Relaxed surfaces of TlNb4CAu2N (R3m)

Miller indices refer to the conventional cell with roughly a = 3.2 Å, c = 49.0 Å. A slab's termination, or an adsorbate's site, needn't be the most stable one. Unless it was free, the lattice is the bulk crystal's, which may come from another functional.

A (0001) slab (2 Au, 1 C, 1 N, 4 Nb and 1 Tl atoms), relaxed in RPBE with the first 6 atoms held:
9
Lattice="3.2318 0 0 -1.6159 2.7988 0 0 0 28.713" pbc="T T F"
Au 0 0 6.18
Nb 1.616 0.933 8.324
N 0 1.866 9.405
Nb 0 0 10.553
Tl 1.616 0.933 13.039
Nb 0 0 15.533
C 0 1.866 16.71
Nb 1.616 0.933 17.86
Au 0 0 20.044

A (0001) slab with OH added as an adsorbate (6 Au, 3 C, 1 H, 3 N, 12 Nb, 1 O and 3 Tl atoms), relaxed in RPBE with the first 18 atoms held:
29
Lattice="0 5.5976 0 -4.8477 2.7988 0 0 0 28.713" pbc="T T F"
Au 0 0 6.18
Au -1.616 2.799 6.18
Au -3.232 5.598 6.18
Nb -1.616 0.933 8.324
Nb -3.232 3.732 8.324
Nb 0 3.732 8.324
N -3.232 1.866 9.405
N 0 1.866 9.405
N -1.616 4.665 9.405
Nb 0 0 10.553
Nb -1.616 2.799 10.553
Nb -3.232 5.598 10.553
Tl -1.616 0.933 13.039
Tl -3.232 3.732 13.039
Tl 0 3.732 13.039
Nb 0 0 15.533
Nb -1.616 2.799 15.533
Nb -3.232 5.598 15.533
C -3.232 1.866 16.694
C 0 1.866 16.694
C -1.616 4.665 16.706
Nb -1.616 0.958 17.857
Nb -3.253 3.719 17.857
Nb -4.827 6.518 17.857
Au -4.814 2.818 20.011
Au -1.616 2.761 20.012
Au -3.266 5.617 20.011
O -1.613 4.661 21.532
H -1.609 4.655 22.506

A (0001) slab with OH added as an adsorbate (6 Au, 3 C, 1 H, 3 N, 12 Nb, 1 O and 3 Tl atoms), relaxed in RPBE with the first 18 atoms held:
29
Lattice="0 5.5976 0 -4.8477 2.7988 0 0 0 28.713" pbc="T T F"
Au 0 0 6.18
Au -1.616 2.799 6.18
Au -3.232 5.598 6.18
Nb -1.616 0.933 8.324
Nb -3.232 3.732 8.324
Nb 0 3.732 8.324
N -3.232 1.866 9.405
N 0 1.866 9.405
N -1.616 4.665 9.405
Nb 0 0 10.553
Nb -1.616 2.799 10.553
Nb -3.232 5.598 10.553
Tl -1.616 0.933 13.039
Tl -3.232 3.732 13.039
Tl 0 3.732 13.039
Nb 0 0 15.533
Nb -1.616 2.799 15.533
Nb -3.232 5.598 15.533
C -4.845 4.667 16.692
C -1.621 4.668 16.708
C -3.233 7.46 16.692
Nb -4.845 6.529 17.83
Nb -1.609 0.967 17.866
Nb -3.257 3.709 17.867
Au -1.58 2.828 20.037
Au -3.243 5.603 19.97
Au -0.007 5.552 20.036
O -0.781 4.182 21.766
H -1.473 4.58 22.322

A (0001) slab with OH added as an adsorbate (6 Au, 3 C, 1 H, 3 N, 12 Nb, 1 O and 3 Tl atoms), relaxed in RPBE with the first 18 atoms held:
29
Lattice="0 5.5976 0 -4.8477 2.7988 0 0 0 28.713" pbc="T T F"
Au 0 0 6.165
Au -1.616 2.799 6.165
Au -3.232 5.598 6.165
Nb -1.616 0.933 8.352
Nb -3.232 3.732 8.352
Nb 0 3.732 8.352
C -3.232 1.866 9.504
C 0 1.866 9.504
C -1.616 4.665 9.504
Nb 0 0 10.68
Nb -1.616 2.799 10.68
Nb -3.232 5.598 10.68
Tl -1.616 0.933 13.174
Tl -3.232 3.732 13.174
Tl 0 3.732 13.174
Nb 0 0 15.66
Nb -1.616 2.799 15.66
Nb -3.232 5.598 15.66
N -4.846 4.665 16.808
N -1.618 4.666 16.816
N -3.231 7.462 16.808
Nb -1.614 0.95 17.894
Nb -3.246 3.722 17.894
Nb -4.837 6.524 17.891
Au -4.806 2.821 20.034
Au -1.614 2.752 20.034
Au -3.275 5.623 20.033
O -1.603 4.657 21.537
H -1.589 4.649 22.51

A (0001) slab with OH added as an adsorbate (6 Au, 3 C, 1 H, 3 N, 12 Nb, 1 O and 3 Tl atoms), relaxed in RPBE with the first 18 atoms held:
29
Lattice="0 5.5976 0 -4.8477 2.7988 0 0 0 28.713" pbc="T T F"
Au 0 0 6.165
Au -1.616 2.799 6.165
Au -3.232 5.598 6.165
Nb -1.616 0.933 8.352
Nb -3.232 3.732 8.352
Nb 0 3.732 8.352
C -3.232 1.866 9.504
C 0 1.866 9.504
C -1.616 4.665 9.504
Nb 0 0 10.68
Nb -1.616 2.799 10.68
Nb -3.232 5.598 10.68
Tl -1.616 0.933 13.174
Tl -3.232 3.732 13.174
Tl 0 3.732 13.174
Nb 0 0 15.66
Nb -1.616 2.799 15.66
Nb -3.232 5.598 15.66
N -3.218 1.858 16.812
N 0 1.882 16.809
N -1.63 4.657 16.812
Nb -3.272 3.706 17.881
Nb -1.574 6.505 17.883
Nb -4.847 6.564 17.873
Au -1.611 2.795 19.971
Au -3.239 5.591 19.971
Au -0.001 0.03 20.091
O -0.006 5.244 22.146
H -0.022 0.482 22.644
